Relaxed crystal structures

Ti3ZnC2 (P63/mmc), relaxed in PBEsol:
{"group": "P6_3/mmc", "cell": {"a": 3.043, "c": 18.385}, "sites": [["Ti", "2a", 0, 0, 0], ["Ti", "4f", "1/3", "2/3", 0.1281], ["Zn", "2b", 0, 0, 0.25], ["C", "4f", "1/3", "2/3", 0.5699]]}
